Relaxed surfaces of Sr3Ni2O6 (I4/mmm)

Miller indices refer to the conventional cell with roughly a = 3.9 Å, c = 20.4 Å. A slab's termination, or an adsorbate's site, needn't be the most stable one. Unless it was free, the lattice is the bulk crystal's, which may come from another functional.

A (001) slab with O added as an adsorbate (8 Ni, 25 O and 12 Sr atoms, net moment 0.4 μB), relaxed in RPBE with the first 34 atoms held:
45
Lattice="3.8542 3.8542 0 -3.8542 3.8542 0 0 0 33.7696" pbc="T T F"
O -1.927 1.927 6.462
O 1.927 1.927 6.462
Sr 0 0 6.833
Sr 0 3.854 6.833
Ni -1.927 1.927 8.388
Ni 1.927 1.927 8.388
O 0 1.927 8.726
O -1.927 3.854 8.726
O 1.927 3.854 8.726
O 0 5.781 8.726
Sr 0 0 10.508
Sr 0 3.854 10.508
O 0 1.927 12.228
O -1.927 3.854 12.228
O 1.927 3.854 12.228
O 0 5.781 12.228
Ni -1.927 1.927 12.59
Ni 1.927 1.927 12.59
Sr 0 0 14.207
Sr 0 3.854 14.207
O -1.927 1.927 14.534
O 1.927 1.927 14.534
O 0 0 16.736
O 0 3.854 16.736
Sr -1.927 1.927 17.063
Sr 1.927 1.927 17.063
Ni 0 0 18.68
Ni 0 3.854 18.68
O 0 1.927 19.042
O -1.927 3.854 19.042
O 1.927 3.854 19.042
O 0 5.781 19.042
Sr -1.927 1.927 20.762
Sr 1.927 1.927 20.762
O 1.927 3.856 22.49
O 0.002 5.781 22.49
O -0.009 1.921 22.602
O -1.934 3.845 22.602
Ni 3.846 3.846 22.804
Ni 0.022 3.876 22.874
Sr 1.912 1.912 24.433
Sr -1.894 1.96 24.523
O 0.05 3.904 24.738
O 3.62 3.62 24.863
O 0.492 0.492 25.859

A (001) slab with CO added as an adsorbate (1 C, 8 Ni, 25 O and 12 Sr atoms, net moment 0.4 μB), relaxed in RPBE with the first 34 atoms held:
46
Lattice="3.8542 3.8542 0 -3.8542 3.8542 0 0 0 33.7696" pbc="T T F"
O -1.927 1.927 6.462
O 1.927 1.927 6.462
Sr 0 0 6.833
Sr 0 3.854 6.833
Ni -1.927 1.927 8.388
Ni 1.927 1.927 8.388
O 0 1.927 8.726
O -1.927 3.854 8.726
O 1.927 3.854 8.726
O 0 5.781 8.726
Sr 0 0 10.508
Sr 0 3.854 10.508
O 0 1.927 12.228
O -1.927 3.854 12.228
O 1.927 3.854 12.228
O 0 5.781 12.228
Ni -1.927 1.927 12.59
Ni 1.927 1.927 12.59
Sr 0 0 14.207
Sr 0 3.854 14.207
O -1.927 1.927 14.534
O 1.927 1.927 14.534
O 0 0 16.736
O 0 3.854 16.736
Sr -1.927 1.927 17.063
Sr 1.927 1.927 17.063
Ni 0 0 18.68
Ni 0 3.854 18.68
O 0 1.927 19.042
O -1.927 3.854 19.042
O 1.927 3.854 19.042
O 0 5.781 19.042
Sr -1.927 1.927 20.762
Sr 1.927 1.927 20.762
O -0.002 1.928 22.543
O -1.927 3.852 22.544
O 1.927 3.856 22.54
O 0.002 5.782 22.543
Ni 0.002 3.855 22.88
Ni 3.852 3.855 22.88
Sr -1.927 1.933 24.42
Sr -1.927 5.776 24.457
O 0.002 0.007 24.803
O -0.002 3.861 24.803
C 1.927 2.968 27.395
O 1.927 3.712 28.26

A (001) slab with CO added as an adsorbate (1 C, 8 Ni, 25 O and 12 Sr atoms, net moment 0.4 μB), relaxed in RPBE with the first 34 atoms held:
46
Lattice="3.8542 3.8542 0 -3.8542 3.8542 0 0 0 33.7696" pbc="T T F"
O -1.927 1.927 6.462
O 1.927 1.927 6.462
Sr 0 0 6.833
Sr 0 3.854 6.833
Ni -1.927 1.927 8.388
Ni 1.927 1.927 8.388
O 0 1.927 8.726
O -1.927 3.854 8.726
O 1.927 3.854 8.726
O 0 5.781 8.726
Sr 0 0 10.508
Sr 0 3.854 10.508
O 0 1.927 12.228
O -1.927 3.854 12.228
O 1.927 3.854 12.228
O 0 5.781 12.228
Ni -1.927 1.927 12.59
Ni 1.927 1.927 12.59
Sr 0 0 14.207
Sr 0 3.854 14.207
O -1.927 1.927 14.534
O 1.927 1.927 14.534
O 0 0 16.736
O 0 3.854 16.736
Sr -1.927 1.927 17.063
Sr 1.927 1.927 17.063
Ni 0 0 18.68
Ni 0 3.854 18.68
O 0 1.927 19.042
O -1.927 3.854 19.042
O 1.927 3.854 19.042
O 0 5.781 19.042
Sr -1.927 1.927 20.762
Sr 1.927 1.927 20.762
O 0 1.881 22.521
O 0 5.815 22.589
Ni 0 0.005 22.714
O -1.975 3.854 22.692
O 1.975 3.854 22.692
Ni 0 3.85 22.909
Sr -1.909 5.785 24.304
Sr 1.909 5.785 24.304
O 0 3.443 24.964
O 0 5.502 25.95
C 0 4.211 26.166
O 0 3.588 27.218

A (001) slab with O added as an adsorbate (16 Ni, 49 O and 24 Sr atoms, net moment 0.4 μB), relaxed in r2SCAN with the first 44 atoms held:
89
Lattice="7.5467 0 0 0 7.5467 0 0 0 33.3829" pbc="T T F"
O 1.887 1.887 6.478
O 5.66 1.887 6.478
O 1.887 5.66 6.478
O 5.66 5.66 6.478
Sr 0 0 6.799
Sr 3.773 0 6.799
Sr 0 3.773 6.799
Sr 3.773 3.773 6.799
Ni 1.887 1.887 8.374
Ni 5.66 1.887 8.374
Ni 1.887 5.66 8.374
Ni 5.66 5.66 8.374
O 1.887 0 8.672
O 5.66 0 8.672
O 0 1.887 8.672
O 3.773 1.887 8.672
O 1.887 3.773 8.672
O 5.66 3.773 8.672
O 0 5.66 8.672
O 3.773 5.66 8.672
Sr 0 0 10.417
Sr 3.773 0 10.417
Sr 0 3.773 10.417
Sr 3.773 3.773 10.417
O 1.887 0 12.118
O 5.66 0 12.118
O 0 1.887 12.118
O 3.773 1.887 12.118
O 1.887 3.773 12.118
O 5.66 3.773 12.118
O 0 5.66 12.118
O 3.773 5.66 12.118
Ni 1.887 1.887 12.441
Ni 5.66 1.887 12.441
Ni 1.887 5.66 12.441
Ni 5.66 5.66 12.441
Sr 0 0 14.054
Sr 3.773 0 14.054
Sr 0 3.773 14.054
Sr 3.773 3.773 14.054
O 1.887 1.887 14.352
O 5.66 1.887 14.352
O 1.887 5.66 14.352
O 5.66 5.66 14.352
O 0.003 0 16.528
O 3.772 0 16.53
O 0.003 3.773 16.529
O 3.772 3.773 16.532
Sr 1.888 1.887 16.829
Sr 5.66 1.887 16.828
Sr 1.888 5.66 16.829
Sr 5.66 5.659 16.828
Ni 0.002 0 18.438
Ni 3.773 0 18.44
Ni 0.003 3.773 18.439
Ni 3.772 3.773 18.443
O 1.888 0 18.771
O 5.661 0 18.761
O 0.003 1.887 18.765
O 3.773 1.886 18.77
O 1.887 3.773 18.775
O 5.662 3.773 18.761
O 0.003 5.66 18.765
O 3.773 5.661 18.77
Sr 1.883 1.881 20.472
Sr 5.666 1.887 20.46
Sr 1.883 5.666 20.472
Sr 5.666 5.659 20.46
O 5.647 0 22.197
O 0.001 1.885 22.228
O 3.776 1.877 22.199
O 1.884 3.773 22.178
O 5.662 3.773 22.195
O 0.001 5.661 22.228
O 3.776 5.67 22.199
O 1.897 0 22.27
Ni 3.782 0 22.506
Ni 7.545 0 22.508
Ni 0.011 3.773 22.507
Ni 3.763 3.773 22.475
Sr 1.928 1.924 24.13
Sr 5.614 1.957 24.073
Sr 1.928 5.623 24.13
Sr 5.614 5.59 24.073
O 3.861 0 24.339
O 3.773 3.773 24.414
O 7.544 3.773 24.386
O 7.253 0 24.466
O 0.855 0 25.326

A (001) slab with O added as an adsorbate (16 Ni, 49 O and 24 Sr atoms, net moment 0.4 μB), relaxed in r2SCAN with the first 44 atoms held:
89
Lattice="7.5467 0 0 0 7.5467 0 0 0 33.3829" pbc="T T F"
O 1.887 1.887 6.478
O 5.66 1.887 6.478
O 1.887 5.66 6.478
O 5.66 5.66 6.478
Sr 0 0 6.799
Sr 3.773 0 6.799
Sr 0 3.773 6.799
Sr 3.773 3.773 6.799
Ni 1.887 1.887 8.374
Ni 5.66 1.887 8.374
Ni 1.887 5.66 8.374
Ni 5.66 5.66 8.374
O 1.887 0 8.672
O 5.66 0 8.672
O 0 1.887 8.672
O 3.773 1.887 8.672
O 1.887 3.773 8.672
O 5.66 3.773 8.672
O 0 5.66 8.672
O 3.773 5.66 8.672
Sr 0 0 10.417
Sr 3.773 0 10.417
Sr 0 3.773 10.417
Sr 3.773 3.773 10.417
O 1.887 0 12.118
O 5.66 0 12.118
O 0 1.887 12.118
O 3.773 1.887 12.118
O 1.887 3.773 12.118
O 5.66 3.773 12.118
O 0 5.66 12.118
O 3.773 5.66 12.118
Ni 1.887 1.887 12.441
Ni 5.66 1.887 12.441
Ni 1.887 5.66 12.441
Ni 5.66 5.66 12.441
Sr 0 0 14.054
Sr 3.773 0 14.054
Sr 0 3.773 14.054
Sr 3.773 3.773 14.054
O 1.887 1.887 14.352
O 5.66 1.887 14.352
O 1.887 5.66 14.352
O 5.66 5.66 14.352
O 0.003 0.003 16.53
O 3.77 0.003 16.529
O 0.003 3.77 16.529
O 3.77 3.77 16.531
Sr 1.886 1.886 16.83
Sr 5.66 1.887 16.829
Sr 1.887 5.66 16.829
Sr 5.659 5.659 16.827
Ni 0.001 0.001 18.44
Ni 3.772 0.002 18.439
Ni 0.002 3.772 18.439
Ni 3.77 3.77 18.442
O 1.887 0.003 18.774
O 5.66 0.001 18.758
O 0.003 1.887 18.774
O 3.771 1.886 18.778
O 1.886 3.771 18.778
O 5.66 3.771 18.758
O 0.001 5.66 18.758
O 3.771 5.66 18.758
Sr 1.882 1.882 20.481
Sr 5.665 1.887 20.467
Sr 1.887 5.665 20.467
Sr 5.657 5.657 20.453
O 3.783 1.883 22.198
O 1.883 3.783 22.198
O 5.666 3.764 22.202
O 7.544 5.647 22.168
O 3.764 5.666 22.202
O 5.647 7.544 22.168
O 1.883 0.001 22.276
O 0.001 1.883 22.276
Ni 3.783 0.005 22.508
Ni 0.005 3.783 22.508
Ni 3.771 3.771 22.485
Ni 7.535 7.535 22.48
Sr 5.699 1.882 24.121
Sr 1.988 1.988 24.121
Sr 5.553 5.553 24.077
Sr 1.882 5.699 24.121
O 3.819 0.001 24.364
O 0.001 3.819 24.364
O 3.781 3.781 24.425
O 7.275 7.275 24.417
O 0.486 0.486 25.348

A (001) slab with O2H added as an adsorbate (1 H, 16 Ni, 50 O and 24 Sr atoms, net moment 1.5 μB), relaxed in r2SCAN with the first 44 atoms held:
91
Lattice="7.5467 0 0 0 7.5467 0 0 0 33.3829" pbc="T T F"
O 1.887 1.887 6.478
O 5.66 1.887 6.478
O 1.887 5.66 6.478
O 5.66 5.66 6.478
Sr 0 0 6.799
Sr 3.773 0 6.799
Sr 0 3.773 6.799
Sr 3.773 3.773 6.799
Ni 1.887 1.887 8.374
Ni 5.66 1.887 8.374
Ni 1.887 5.66 8.374
Ni 5.66 5.66 8.374
O 1.887 0 8.672
O 5.66 0 8.672
O 0 1.887 8.672
O 3.773 1.887 8.672
O 1.887 3.773 8.672
O 5.66 3.773 8.672
O 0 5.66 8.672
O 3.773 5.66 8.672
Sr 0 0 10.417
Sr 3.773 0 10.417
Sr 0 3.773 10.417
Sr 3.773 3.773 10.417
O 1.887 0 12.118
O 5.66 0 12.118
O 0 1.887 12.118
O 3.773 1.887 12.118
O 1.887 3.773 12.118
O 5.66 3.773 12.118
O 0 5.66 12.118
O 3.773 5.66 12.118
Ni 1.887 1.887 12.441
Ni 5.66 1.887 12.441
Ni 1.887 5.66 12.441
Ni 5.66 5.66 12.441
Sr 0 0 14.054
Sr 3.773 0 14.054
Sr 0 3.773 14.054
Sr 3.773 3.773 14.054
O 1.887 1.887 14.352
O 5.66 1.887 14.352
O 1.887 5.66 14.352
O 5.66 5.66 14.352
O 0 0.003 16.531
O 3.774 0.003 16.533
O 0 3.771 16.527
O 3.773 3.771 16.529
Sr 1.887 1.886 16.828
Sr 5.659 1.886 16.829
Sr 1.887 5.662 16.828
Sr 5.659 5.662 16.828
Ni 0 0.002 18.443
Ni 3.774 0.002 18.446
Ni 0 3.773 18.438
Ni 3.774 3.772 18.439
O 1.886 0.002 18.773
O 5.661 0.002 18.775
O 0 1.888 18.776
O 3.774 1.888 18.777
O 1.886 3.772 18.764
O 5.661 3.772 18.766
O 0 5.659 18.761
O 3.774 5.659 18.763
Sr 1.883 1.897 20.467
Sr 5.663 1.898 20.471
Sr 1.885 5.652 20.457
Sr 5.662 5.651 20.46
O 1.877 0.002 22.181
O 5.67 0.003 22.182
O 3.773 1.887 22.18
O 1.898 3.771 22.249
O 0 5.687 22.218
O 3.772 5.659 22.174
O 0.001 1.872 22.297
O 5.645 3.773 22.253
Ni 3.776 7.546 22.438
Ni 3.772 3.773 22.499
Ni 7.545 7.543 22.492
Ni 0.001 3.776 22.576
Sr 1.982 1.809 24.081
Sr 5.581 1.838 24.102
Sr 1.947 5.714 24.058
Sr 5.583 5.718 24.074
O 0.002 7.536 24.325
O 3.77 0.011 24.383
O 3.752 3.771 24.403
O 7.49 4.069 24.569
H 0.152 3.481 25.307
O 0.526 2.097 26.527
O 6.853 1.77 26.604

A (001) slab with O2H added as an adsorbate (1 H, 16 Ni, 50 O and 24 Sr atoms, net moment 1.4 μB), relaxed in r2SCAN with the first 44 atoms held:
91
Lattice="7.5467 0 0 0 7.5467 0 0 0 33.3829" pbc="T T F"
O 1.887 1.887 6.478
O 5.66 1.887 6.478
O 1.887 5.66 6.478
O 5.66 5.66 6.478
Sr 0 0 6.799
Sr 3.773 0 6.799
Sr 0 3.773 6.799
Sr 3.773 3.773 6.799
Ni 1.887 1.887 8.374
Ni 5.66 1.887 8.374
Ni 1.887 5.66 8.374
Ni 5.66 5.66 8.374
O 1.887 0 8.672
O 5.66 0 8.672
O 0 1.887 8.672
O 3.773 1.887 8.672
O 1.887 3.773 8.672
O 5.66 3.773 8.672
O 0 5.66 8.672
O 3.773 5.66 8.672
Sr 0 0 10.417
Sr 3.773 0 10.417
Sr 0 3.773 10.417
Sr 3.773 3.773 10.417
O 1.887 0 12.118
O 5.66 0 12.118
O 0 1.887 12.118
O 3.773 1.887 12.118
O 1.887 3.773 12.118
O 5.66 3.773 12.118
O 0 5.66 12.118
O 3.773 5.66 12.118
Ni 1.887 1.887 12.441
Ni 5.66 1.887 12.441
Ni 1.887 5.66 12.441
Ni 5.66 5.66 12.441
Sr 0 0 14.054
Sr 3.773 0 14.054
Sr 0 3.773 14.054
Sr 3.773 3.773 14.054
O 1.887 1.887 14.352
O 5.66 1.887 14.352
O 1.887 5.66 14.352
O 5.66 5.66 14.352
O 0 3.775 16.531
O 3.773 3.775 16.529
O 0 7.546 16.531
O 3.773 7.545 16.528
Sr 1.886 1.887 16.828
Sr 5.661 1.887 16.828
Sr 1.886 5.66 16.829
Sr 5.661 5.66 16.83
Ni 0 3.775 18.442
Ni 3.774 3.776 18.439
Ni 0 7.546 18.442
Ni 3.774 7.544 18.438
O 0 1.887 18.767
O 3.773 1.886 18.758
O 1.887 3.775 18.768
O 5.66 3.775 18.767
O 0 5.66 18.773
O 3.774 5.66 18.769
O 1.887 7.545 18.766
O 5.66 7.545 18.765
Sr 1.896 1.886 20.46
Sr 5.651 1.885 20.46
Sr 1.89 5.661 20.473
Sr 5.656 5.661 20.476
O 1.882 0.005 22.208
O 5.66 0.003 22.203
O 0 1.887 22.185
O 3.775 1.888 22.218
O 1.879 3.769 22.213
O 5.67 3.769 22.209
O 0.002 5.65 22.221
O 3.769 5.661 22.208
Ni 0 0.005 22.484
Ni 3.779 3.788 22.521
Ni 7.545 3.772 22.498
Ni 3.776 7.535 22.518
Sr 1.916 1.895 24.075
Sr 5.637 1.884 24.088
Sr 1.877 5.658 24.155
Sr 5.683 5.666 24.186
O 7.542 0.051 24.346
O 0.001 3.723 24.327
O 3.765 0.006 24.407
O 3.774 3.767 24.42
O 7.081 6.332 26.301
O 0.773 5.773 26.654
H 1.081 6.377 27.344

A (001) slab with O2H added as an adsorbate (1 H, 16 Ni, 50 O and 24 Sr atoms, net moment 1.5 μB), relaxed in r2SCAN with the first 44 atoms held:
91
Lattice="7.5467 0 0 0 7.5467 0 0 0 33.3829" pbc="T T F"
O 1.887 1.887 6.478
O 5.66 1.887 6.478
O 1.887 5.66 6.478
O 5.66 5.66 6.478
Sr 0 0 6.799
Sr 3.773 0 6.799
Sr 0 3.773 6.799
Sr 3.773 3.773 6.799
Ni 1.887 1.887 8.374
Ni 5.66 1.887 8.374
Ni 1.887 5.66 8.374
Ni 5.66 5.66 8.374
O 1.887 0 8.672
O 5.66 0 8.672
O 0 1.887 8.672
O 3.773 1.887 8.672
O 1.887 3.773 8.672
O 5.66 3.773 8.672
O 0 5.66 8.672
O 3.773 5.66 8.672
Sr 0 0 10.417
Sr 3.773 0 10.417
Sr 0 3.773 10.417
Sr 3.773 3.773 10.417
O 1.887 0 12.118
O 5.66 0 12.118
O 0 1.887 12.118
O 3.773 1.887 12.118
O 1.887 3.773 12.118
O 5.66 3.773 12.118
O 0 5.66 12.118
O 3.773 5.66 12.118
Ni 1.887 1.887 12.441
Ni 5.66 1.887 12.441
Ni 1.887 5.66 12.441
Ni 5.66 5.66 12.441
Sr 0 0 14.054
Sr 3.773 0 14.054
Sr 0 3.773 14.054
Sr 3.773 3.773 14.054
O 1.887 1.887 14.352
O 5.66 1.887 14.352
O 1.887 5.66 14.352
O 5.66 5.66 14.352
O 3.773 0.001 16.531
O 7.545 0.001 16.531
O 3.773 3.773 16.532
O 7.545 3.773 16.526
Sr 1.886 1.887 16.829
Sr 5.658 1.887 16.828
Sr 1.886 5.661 16.828
Sr 5.658 5.661 16.828
Ni 3.772 0.001 18.444
Ni 7.546 0.001 18.442
Ni 3.772 3.774 18.444
Ni 7.545 3.774 18.437
O 1.887 0.001 18.769
O 5.657 0.001 18.772
O 3.772 1.887 18.775
O 7.545 1.89 18.765
O 1.884 3.773 18.767
O 5.66 3.774 18.77
O 3.772 5.661 18.771
O 7.545 5.659 18.761
Sr 1.878 1.894 20.467
Sr 5.667 1.892 20.464
Sr 1.879 5.655 20.463
Sr 5.665 5.656 20.463
O 1.831 0 22.203
O 5.724 0.001 22.236
O 3.774 1.89 22.204
O 7.543 1.866 22.246
O 1.885 3.778 22.211
O 5.652 3.774 22.208
O 3.771 5.662 22.203
O 7.543 5.677 22.222
Ni 0.003 7.544 22.344
Ni 3.765 0 22.509
Ni 0.001 3.776 22.536
Ni 3.764 3.778 22.477
Sr 1.93 1.942 24.106
Sr 5.606 1.947 24.064
Sr 1.911 5.625 24.107
Sr 5.61 5.602 24.079
O 3.771 3.779 24.428
O 7.53 3.775 24.44
O 3.772 7.545 24.377
O 7.524 7.499 24.846
O 0.534 7.221 26.138
O 1.224 0.885 26.602
H 0.496 1.35 27.042

A (001) slab with N added as an adsorbate (1 N, 8 Ni, 24 O and 12 Sr atoms, net moment 3.4 μB), relaxed in RPBE with the first 34 atoms held:
45
Lattice="3.8542 3.8542 0 -3.8542 3.8542 0 0 0 33.7696" pbc="T T F"
O -1.927 1.927 6.462
O 1.927 1.927 6.462
Sr 0 0 6.833
Sr 0 3.854 6.833
Ni -1.927 1.927 8.388
Ni 1.927 1.927 8.388
O 0 1.927 8.726
O -1.927 3.854 8.726
O 1.927 3.854 8.726
O 0 5.781 8.726
Sr 0 0 10.508
Sr 0 3.854 10.508
O 0 1.927 12.228
O -1.927 3.854 12.228
O 1.927 3.854 12.228
O 0 5.781 12.228
Ni -1.927 1.927 12.59
Ni 1.927 1.927 12.59
Sr 0 0 14.207
Sr 0 3.854 14.207
O -1.927 1.927 14.534
O 1.927 1.927 14.534
O 0 0 16.736
O 0 3.854 16.736
Sr -1.927 1.927 17.063
Sr 1.927 1.927 17.063
Ni 0 0 18.68
Ni 0 3.854 18.68
O 0 1.927 19.042
O -1.927 3.854 19.042
O 1.927 3.854 19.042
O 0 5.781 19.042
Sr -1.927 1.927 20.762
Sr 1.927 1.927 20.762
O -0.002 1.927 22.536
O -1.927 3.852 22.536
O 1.927 3.856 22.536
O 0.002 5.781 22.536
Ni 0 0 22.869
Ni 0 3.854 22.869
Sr -1.927 1.927 24.458
Sr 1.927 1.927 24.491
O 0 0 24.765
O 0 3.854 24.765
N 1.927 1.927 27.455

A (001) slab with N added as an adsorbate (1 N, 8 Ni, 24 O and 12 Sr atoms, net moment 2.4 μB), relaxed in RPBE with the first 34 atoms held:
45
Lattice="3.8542 3.8542 0 -3.8542 3.8542 0 0 0 33.7696" pbc="T T F"
O -1.927 1.927 6.462
O 1.927 1.927 6.462
Sr 0 0 6.833
Sr 0 3.854 6.833
Ni -1.927 1.927 8.388
Ni 1.927 1.927 8.388
O 0 1.927 8.726
O -1.927 3.854 8.726
O 1.927 3.854 8.726
O 0 5.781 8.726
Sr 0 0 10.508
Sr 0 3.854 10.508
O 0 1.927 12.228
O -1.927 3.854 12.228
O 1.927 3.854 12.228
O 0 5.781 12.228
Ni -1.927 1.927 12.59
Ni 1.927 1.927 12.59
Sr 0 0 14.207
Sr 0 3.854 14.207
O -1.927 1.927 14.534
O 1.927 1.927 14.534
O 0 0 16.736
O 0 3.854 16.736
Sr -1.927 1.927 17.063
Sr 1.927 1.927 17.063
Ni 0 0 18.68
Ni 0 3.854 18.68
O 0 1.927 19.042
O -1.927 3.854 19.042
O 1.927 3.854 19.042
O 0 5.781 19.042
Sr -1.927 1.927 20.762
Sr 1.927 1.927 20.762
Ni -0.001 3.875 22.636
Ni -0.001 7.687 22.636
O 0 1.927 22.651
O -1.929 3.853 22.801
O 1.925 3.855 22.801
O -0.002 5.781 22.909
Sr -1.843 1.927 24.284
Sr 1.839 1.927 24.284
O 0 0.852 26.139
O 0 3.002 26.139
N 0 1.927 26.852

A (001) slab with Cl added as an adsorbate (1 Cl, 8 Ni, 24 O and 12 Sr atoms, net moment 2 μB), relaxed in RPBE with the first 34 atoms held:
45
Lattice="3.8542 3.8542 0 -3.8542 3.8542 0 0 0 33.7696" pbc="T T F"
O -1.927 1.927 6.462
O 1.927 1.927 6.462
Sr 0 0 6.833
Sr 0 3.854 6.833
Ni -1.927 1.927 8.388
Ni 1.927 1.927 8.388
O 0 1.927 8.726
O -1.927 3.854 8.726
O 1.927 3.854 8.726
O 0 5.781 8.726
Sr 0 0 10.508
Sr 0 3.854 10.508
O 0 1.927 12.228
O -1.927 3.854 12.228
O 1.927 3.854 12.228
O 0 5.781 12.228
Ni -1.927 1.927 12.59
Ni 1.927 1.927 12.59
Sr 0 0 14.207
Sr 0 3.854 14.207
O -1.927 1.927 14.534
O 1.927 1.927 14.534
O 0 0 16.736
O 0 3.854 16.736
Sr -1.927 1.927 17.063
Sr 1.927 1.927 17.063
Ni 0 0 18.68
Ni 0 3.854 18.68
O 0 1.927 19.042
O -1.927 3.854 19.042
O 1.927 3.854 19.042
O 0 5.781 19.042
Sr -1.927 1.927 20.762
Sr 1.927 1.927 20.762
O 0 5.781 22.439
O -1.927 3.854 22.519
O 1.927 3.854 22.519
O 0 1.927 22.589
Ni 0 3.89 22.84
Ni 0 7.673 22.84
Sr -1.847 1.927 24.662
Sr 1.847 1.927 24.662
O 0 3.963 24.653
O 0 7.6 24.653
Cl 0 1.927 26.953

A (001) slab with Cl added as an adsorbate (1 Cl, 8 Ni, 24 O and 12 Sr atoms, net moment 1.4 μB), relaxed in RPBE with the first 34 atoms held:
45
Lattice="3.8542 3.8542 0 -3.8542 3.8542 0 0 0 33.7696" pbc="T T F"
O -1.927 1.927 6.462
O 1.927 1.927 6.462
Sr 0 0 6.833
Sr 0 3.854 6.833
Ni -1.927 1.927 8.388
Ni 1.927 1.927 8.388
O 0 1.927 8.726
O -1.927 3.854 8.726
O 1.927 3.854 8.726
O 0 5.781 8.726
Sr 0 0 10.508
Sr 0 3.854 10.508
O 0 1.927 12.228
O -1.927 3.854 12.228
O 1.927 3.854 12.228
O 0 5.781 12.228
Ni -1.927 1.927 12.59
Ni 1.927 1.927 12.59
Sr 0 0 14.207
Sr 0 3.854 14.207
O -1.927 1.927 14.534
O 1.927 1.927 14.534
O 0 0 16.736
O 0 3.854 16.736
Sr -1.927 1.927 17.063
Sr 1.927 1.927 17.063
Ni 0 0 18.68
Ni 0 3.854 18.68
O 0 1.927 19.042
O -1.927 3.854 19.042
O 1.927 3.854 19.042
O 0 5.781 19.042
Sr -1.927 1.927 20.762
Sr 1.927 1.927 20.762
O -0.001 1.923 22.533
O -1.931 3.853 22.533
O 1.936 3.858 22.5
O 0.004 5.79 22.5
Ni 3.838 3.838 22.801
Ni 0.004 3.858 22.873
Sr 1.897 1.897 24.601
Sr -1.901 1.953 24.613
O 3.836 3.836 24.642
O 0.021 3.875 24.73
Cl 0.568 0.568 26.933

A (001) slab with Cl added as an adsorbate (1 Cl, 8 Ni, 24 O and 12 Sr atoms, net moment 1.4 μB), relaxed in RPBE with the first 34 atoms held:
45
Lattice="3.8542 3.8542 0 -3.8542 3.8542 0 0 0 33.7696" pbc="T T F"
O -1.927 1.927 6.462
O 1.927 1.927 6.462
Sr 0 0 6.833
Sr 0 3.854 6.833
Ni -1.927 1.927 8.388
Ni 1.927 1.927 8.388
O 0 1.927 8.726
O -1.927 3.854 8.726
O 1.927 3.854 8.726
O 0 5.781 8.726
Sr 0 0 10.508
Sr 0 3.854 10.508
O 0 1.927 12.228
O -1.927 3.854 12.228
O 1.927 3.854 12.228
O 0 5.781 12.228
Ni -1.927 1.927 12.59
Ni 1.927 1.927 12.59
Sr 0 0 14.207
Sr 0 3.854 14.207
O -1.927 1.927 14.534
O 1.927 1.927 14.534
O 0 0 16.736
O 0 3.854 16.736
Sr -1.927 1.927 17.063
Sr 1.927 1.927 17.063
Ni 0 0 18.68
Ni 0 3.854 18.68
O 0 1.927 19.042
O -1.927 3.854 19.042
O 1.927 3.854 19.042
O 0 5.781 19.042
Sr -1.927 1.927 20.762
Sr 1.927 1.927 20.762
O 0 1.918 22.52
O -1.936 3.854 22.52
O 1.936 3.854 22.52
O 0 5.79 22.52
Ni 0 0 22.783
Ni 0 3.854 22.883
O 0 0 24.641
Sr -1.927 1.927 24.588
Sr 1.927 1.927 24.588
O 0 3.854 24.752
Cl 0 0 26.941

A (001) slab with H added as an adsorbate (1 H, 8 Ni, 24 O and 12 Sr atoms, net moment 0.7 μB), relaxed in RPBE with the first 34 atoms held:
45
Lattice="3.8542 3.8542 0 -3.8542 3.8542 0 0 0 33.7696" pbc="T T F"
O -1.927 1.927 6.462
O 1.927 1.927 6.462
Sr 0 0 6.833
Sr 0 3.854 6.833
Ni -1.927 1.927 8.388
Ni 1.927 1.927 8.388
O 0 1.927 8.726
O -1.927 3.854 8.726
O 1.927 3.854 8.726
O 0 5.781 8.726
Sr 0 0 10.508
Sr 0 3.854 10.508
O 0 1.927 12.228
O -1.927 3.854 12.228
O 1.927 3.854 12.228
O 0 5.781 12.228
Ni -1.927 1.927 12.59
Ni 1.927 1.927 12.59
Sr 0 0 14.207
Sr 0 3.854 14.207
O -1.927 1.927 14.534
O 1.927 1.927 14.534
O 0 0 16.736
O 0 3.854 16.736
Sr -1.927 1.927 17.063
Sr 1.927 1.927 17.063
Ni 0 0 18.68
Ni 0 3.854 18.68
O 0 1.927 19.042
O -1.927 3.854 19.042
O 1.927 3.854 19.042
O 0 5.781 19.042
Sr -1.927 1.927 20.762
Sr 1.927 1.927 20.762
Ni 0 0 22.557
O -0.001 1.883 22.574
O -1.971 3.855 22.574
O 1.972 3.854 22.573
O 0.001 5.826 22.574
Ni 0 3.854 22.886
Sr 1.926 1.927 24.427
Sr 1.927 5.781 24.427
O 0 3.855 24.828
O -0.001 0.002 25.41
H -0.001 0.002 26.383

A (001) slab (8 Ni, 24 O and 12 Sr atoms, net moment 0.4 μB), relaxed in RPBE with the first 34 atoms held:
44
Lattice="3.8542 3.8542 0 -3.8542 3.8542 0 0 0 33.7696" pbc="T T F"
O -1.927 1.927 6.462
O 1.927 1.927 6.462
Sr 0 0 6.833
Sr 0 3.854 6.833
Ni -1.927 1.927 8.388
Ni 1.927 1.927 8.388
O 0 1.927 8.726
O -1.927 3.854 8.726
O 1.927 3.854 8.726
O 0 5.781 8.726
Sr 0 0 10.508
Sr 0 3.854 10.508
O 0 1.927 12.228
O -1.927 3.854 12.228
O 1.927 3.854 12.228
O 0 5.781 12.228
Ni -1.927 1.927 12.59
Ni 1.927 1.927 12.59
Sr 0 0 14.207
Sr 0 3.854 14.207
O -1.927 1.927 14.534
O 1.927 1.927 14.534
O 0 0 16.736
O 0 3.854 16.736
Sr -1.927 1.927 17.063
Sr 1.927 1.927 17.063
Ni 0 0 18.68
Ni 0 3.854 18.68
O 0 1.927 19.042
O -1.927 3.854 19.042
O 1.927 3.854 19.042
O 0 5.781 19.042
Sr -1.927 1.927 20.762
Sr 1.927 1.927 20.762
O 0 1.927 22.544
O -1.927 3.854 22.544
O 1.927 3.854 22.544
O 0 5.781 22.544
Ni 0 0 22.88
Ni 0 3.854 22.88
Sr -1.927 1.927 24.434
Sr 1.927 1.927 24.434
O 0 0 24.805
O 0 3.854 24.805
